Relaxed point defects in MgSe7Sb4 (P-3m1)

Each is one defect in a periodic cell, named by the atoms that it adds and removes. Nearby atoms may have rearranged, and its site needn't be the most stable one. Unless it was free, the lattice is the bulk crystal's, which may come from another functional.

Sb in place of one Se atom (Mg7Sb29Se48, charge -1), loosely relaxed in r2SCAN+rVV10:
84
Lattice="8.0275 6.952 0 10.0344 -3.476 0 2.0069 3.476 -22.5108" pbc="T T T"
Se 8.031 2.31 -21.033
Se 12.04 2.317 -21.033
Se 6.005 5.801 -21.041
Se 10.033 5.782 -21.041
Se 14.038 5.798 -21.033
Se 18.073 5.805 -21.046
Se 12.048 9.276 -21.035
Sb 10.019 1.161 -19.075
Sb 4.012 4.639 -19.071
Sb 12.034 4.647 -19.072
Sb 8.007 4.651 -19.083
Sb 16.062 4.653 -19.093
Sb 10.026 8.105 -19.084
Sb 14.042 8.123 -19.068
Se 14.084 3.527 -17.553
Se 8.03 6.981 -17.551
Se 12.039 -0.001 -17.543
Se 6.017 3.51 -17.537
Se 10.001 3.522 -17.547
Se 12.038 6.979 -17.541
Se 16.059 6.979 -17.538
Sb 12.044 2.298 -15.011
Se 4.034 2.271 -14.682
Se 7.99 2.284 -14.688
Se 18.058 5.728 -14.674
Se 6.051 5.782 -14.683
Se 10.015 5.791 -14.681
Se 14.053 5.805 -14.678
Sb 14.036 1.168 -13.254
Sb 10.061 1.165 -13.246
Sb 12.039 4.61 -13.242
Sb 6.025 1.162 -13.091
Sb 8.042 4.631 -13.079
Sb 16.055 4.627 -13.073
Sb 10.035 8.115 -13.075
Se 12.032 0.013 -11.253
Se 8.03 6.95 -11.272
Se 7.979 -0.033 -11.175
Se 6.077 3.471 -11.179
Se 10.036 3.476 -11.238
Se 14.041 3.478 -11.234
Se 12.029 6.988 -11.186
Sb 3.997 2.293 -9.399
Sb 7.984 2.34 -9.387
Sb 12.024 2.318 -9.358
Sb 14.066 5.803 -9.405
Sb 10.042 -1.129 -9.339
Sb 5.991 5.793 -9.344
Sb 10.044 5.769 -9.348
Se 10.062 1.149 -7.796
Se 2.02 1.187 -7.8
Se 6.011 1.194 -7.822
Se 14.055 1.211 -7.807
Se 11.999 4.638 -7.804
Se 8.014 4.662 -7.794
Se 16.058 4.68 -7.804
Se 4.015 -0.032 -4.972
Se 8.027 -0.026 -4.975
Se 12.052 -0.029 -4.973
Se 6.02 3.447 -4.97
Se 10.034 3.44 -4.973
Se 14.051 3.45 -4.974
Se 8.03 6.921 -4.975
Sb 10.045 -1.166 -3.454
Sb 6.03 -1.168 -3.446
Sb 4.024 2.308 -3.441
Sb 8.038 2.31 -3.445
Sb 12.052 2.306 -3.449
Sb 16.063 2.308 -3.446
Sb 10.046 5.783 -3.448
Se 8.033 -2.317 -1.483
Se 2.008 1.154 -1.483
Se 6.022 1.154 -1.473
Se 10.039 1.156 -1.482
Se 14.05 1.157 -1.477
Se 8.029 4.633 -1.477
Se 12.044 4.632 -1.479
Mg 0.005 0.004 -0.006
Mg 4.016 -0.001 -0.006
Mg 8.033 -0.005 -0.005
Mg 12.035 0 -0.007
Mg 6.021 3.475 -0.006
Mg 10.034 3.476 -0.009
Mg 14.051 3.477 -0.009

Mg in place of one Sb atom (Mg17Sb63Se112, charge -1), relaxed in r2SCAN+rVV10:
192
Lattice="16.055 0 0 8.0275 13.9041 0 0 0 22.5108" pbc="T T T"
Se 4.012 2.314 1.457
Se 8.03 2.324 1.474
Se 12.047 2.315 1.459
Se 16.057 2.319 1.452
Se 6.02 5.793 1.462
Se 10.039 5.794 1.463
Se 14.055 5.793 1.458
Se 18.059 5.793 1.457
Se 8.03 9.275 1.462
Se 12.04 9.268 1.476
Se 16.058 9.266 1.468
Se 20.075 9.27 1.475
Se 14.044 12.75 1.467
Se 10.039 12.752 1.458
Se 18.069 12.751 1.467
Se 22.077 12.752 1.459
Sb 2.004 1.161 3.403
Sb 6.023 1.158 3.4
Sb 10.03 1.159 3.4
Sb 14.047 1.162 3.404
Sb 4.015 4.639 3.402
Sb 8.027 4.638 3.404
Sb 12.037 4.639 3.402
Sb 16.054 4.638 3.405
Sb 6.021 8.112 3.403
Sb 10.033 8.114 3.404
Sb 14.05 8.117 3.4
Sb 18.059 8.117 3.399
Sb 8.026 11.586 3.403
Sb 12.044 11.588 3.4
Sb 16.052 11.591 3.389
Sb 20.063 11.59 3.399
Se 0.001 0.003 4.935
Se 4.015 0.007 4.93
Se 8.029 0.009 4.932
Se 12.042 0.007 4.93
Se 2.012 3.484 4.935
Se 6.022 3.486 4.931
Se 10.036 3.487 4.93
Se 14.048 3.485 4.935
Se 4.019 6.957 4.93
Se 8.029 6.958 4.936
Se 12.041 6.956 4.931
Se 16.058 6.959 4.931
Se 6.026 10.433 4.93
Se 10.033 10.434 4.931
Se 14.048 10.434 4.931
Se 18.064 10.435 4.93
Se 4.008 2.309 7.821
Se 8.023 2.309 7.82
Se 12.036 2.309 7.82
Se 16.049 2.31 7.821
Se 6.015 5.786 7.822
Se 10.03 5.786 7.822
Se 14.044 5.787 7.821
Se 18.056 5.786 7.821
Se 8.022 9.264 7.821
Se 12.037 9.264 7.82
Se 16.05 9.262 7.818
Se 20.062 9.263 7.82
Se 10.03 12.739 7.821
Se 14.043 12.738 7.819
Se 18.056 12.738 7.818
Se 22.069 12.739 7.82
Sb 2.007 1.158 9.374
Sb 6.022 1.158 9.371
Sb 10.036 1.158 9.371
Sb 14.049 1.157 9.373
Sb 4.015 4.634 9.372
Sb 8.028 4.635 9.372
Sb 12.042 4.633 9.373
Sb 16.055 4.633 9.374
Sb 6.022 8.11 9.373
Sb 10.035 8.11 9.371
Sb 14.049 8.11 9.37
Sb 18.063 8.11 9.371
Sb 8.028 11.586 9.373
Sb 12.042 11.587 9.371
Sb 16.055 11.585 9.367
Sb 20.069 11.587 9.37
Se 8.027 6.951 11.248
Se 0 0 11.255
Se 4.014 0 11.253
Se 8.028 -0.001 11.252
Se 12.042 -0.001 11.253
Se 2.007 3.475 11.255
Se 6.02 3.475 11.252
Se 10.036 3.475 11.252
Se 14.049 3.475 11.255
Se 4.014 6.951 11.252
Se 12.042 6.951 11.252
Se 16.055 6.951 11.253
Se 6.021 10.428 11.252
Se 10.034 10.428 11.252
Se 14.049 10.428 11.252
Se 18.062 10.428 11.252
Sb 4.012 2.317 13.138
Sb 8.028 2.318 13.132
Sb 12.045 2.318 13.138
Sb 16.056 2.317 13.141
Sb 6.019 5.792 13.136
Sb 10.036 5.793 13.133
Sb 14.05 5.791 13.138
Sb 18.063 5.791 13.138
Sb 8.029 9.269 13.132
Sb 12.042 9.269 13.132
Sb 16.056 9.27 13.133
Sb 20.069 9.27 13.132
Sb 10.034 12.745 13.138
Sb 14.05 12.745 13.133
Sb 18.063 12.746 13.134
Sb 22.079 12.746 13.138
Se 2.011 1.164 14.689
Se 6.028 1.165 14.684
Se 10.04 1.165 14.685
Se 14.057 1.165 14.689
Se 4.018 4.639 14.686
Se 8.033 4.64 14.683
Se 12.047 4.641 14.684
Se 16.061 4.639 14.689
Se 6.026 8.116 14.682
Se 10.041 8.116 14.681
Se 14.054 8.116 14.684
Se 18.069 8.117 14.684
Se 8.035 11.591 14.684
Se 12.048 11.592 14.684
Se 16.061 11.593 14.685
Se 20.076 11.592 14.684
Se 3.986 0.006 17.535
Se 12.063 0.004 17.534
Se 6.011 3.474 17.538
Se 10.036 3.475 17.539
Se 4.012 6.936 17.54
Se 8.028 6.943 17.541
Se 12.035 6.939 17.541
Se 16.052 6.915 17.534
Se 6.03 10.423 17.541
Se 10.024 10.42 17.542
Se 16.052 0.075 17.647
Se 14.115 3.428 17.648
Se 17.991 3.429 17.644
Se 14.04 10.414 17.556
Se 18.064 10.415 17.556
Se 16.053 13.9 17.557
Sb 3.966 2.339 19.046
Sb 12.086 2.336 19.047
Sb 14.051 5.73 19.047
Sb 18.057 5.732 19.046
Sb 9.989 12.774 19.049
Sb 22.123 12.772 19.049
Sb 8.026 2.308 19.077
Sb 6.016 5.786 19.062
Sb 10.04 5.786 19.065
Sb 16.055 9.243 19.088
Sb 8.028 9.268 19.064
Sb 12.042 9.267 19.073
Sb 20.067 9.269 19.075
Sb 14.029 12.75 19.085
Sb 18.081 12.749 19.085
Mg 16.055 2.311 19.24
Se 6.028 1.138 21.031
Se 10.022 1.14 21.033
Se 1.944 1.192 20.968
Se 14.106 1.187 20.972
Se 4.013 4.632 21.028
Se 8.025 4.628 21.028
Se 12.039 4.63 21.028
Se 16.056 4.555 20.969
Se 6.015 8.107 21.028
Se 10.034 8.107 21.03
Se 14.056 8.123 21.035
Se 18.051 8.121 21.033
Se 8.024 11.582 21.028
Se 12.057 11.582 21.036
Se 16.052 11.582 21.013
Se 20.049 11.584 21.032
Mg 0 0 22.482
Mg 3.979 0.016 22.455
Mg 8.026 0.001 22.48
Mg 12.074 0.018 22.457
Mg 2.007 3.474 22.48
Mg 6.021 3.467 22.483
Mg 10.033 3.468 22.484
Mg 14.049 3.473 22.48
Mg 16.054 6.911 22.454
Mg 8.027 6.951 22.489
Mg 12.047 6.955 22.483
Mg 20.063 6.956 22.484
Mg 10.042 10.429 22.484
Mg 14.046 10.423 22.48
Mg 18.065 10.425 22.478
Mg 22.069 10.429 22.483
